Relaxed structures from a DFT study of a free-standing 0.61 nm diameter [100] nanowire of Cu (Fm-3m); 9 atoms per repeat

They can include metastable forms, forms that only their symmetry keeps from distorting, and reference structures, such as a clean host or a free molecule. Many lattices were held, and may come from another functional.

A wire (9 Cu atoms), relaxed in PBEsol:
9
Lattice="3.5756 0 0 0 16.1 0 0 -8.05 13.943" pbc="T F F"
Cu 0 4.025 4.59
Cu 1.788 2.784 5.73
Cu 1.788 5.266 5.73
Cu 0 1.643 6.971
Cu 0 4.025 6.972
Cu 0 6.407 6.971
Cu 1.788 2.784 8.213
Cu 1.788 5.266 8.213
Cu 0 4.025 9.353

A wire (9 Cu atoms), relaxed in r2SCAN:
9
Lattice="3.5756 0 0 0 16.1 0 0 -8.05 13.943" pbc="T F F"
Cu 0 4.026 4.577
Cu 1.788 2.774 5.715
Cu 1.788 5.277 5.716
Cu 0 1.631 6.972
Cu 0 4.025 6.972
Cu 0 6.419 6.971
Cu 1.788 2.773 8.227
Cu 1.788 5.276 8.228
Cu 0 4.024 9.366
